Relaxed crystal structures

CsDyZnO3 (Cmcm), relaxed in HSE06:
{"group": "Cmcm", "cell": {"a": 3.565, "b": 13.496, "c": 9.122}, "sites": [["Cs", "4c", 0, 0.2765, 0.25], ["Dy", "4a", 0, 0, 0], ["Zn", "4c", 0, 0.5519, 0.25], ["O", "4c", 0, 0.971, 0.25], ["O", "8f", 0, 0.3987, 0.5544]]}

KDyZnO3 (Cmcm), relaxed in HSE06:
{"group": "Cmcm", "cell": {"a": 3.514, "b": 12.313, "c": 9.137}, "sites": [["K", "4c", 0, 0.2773, 0.25], ["Dy", "4a", 0, 0, 0], ["Zn", "4c", 0, 0.5512, 0.25], ["O", "4c", 0, 0.9605, 0.25], ["O", "8f", 0, 0.39, 0.5586]]}

Zn2AlO2N (Imm2), relaxed in HSE06:
{"group": "Imm2", "cell": {"a": 3.18, "b": 3.191, "c": 13.428}, "sites": [["Al", "2a", 0, 0, 0], ["N", "2b", 0, 0.5, 0.567], ["Zn", "2a", 0, 0, 0.6543], ["O", "2b", 0, 0.5, 0.2502], ["Zn", "2a", 0, 0, 0.3294], ["O", "2b", 0, 0.5, 0.924]]}
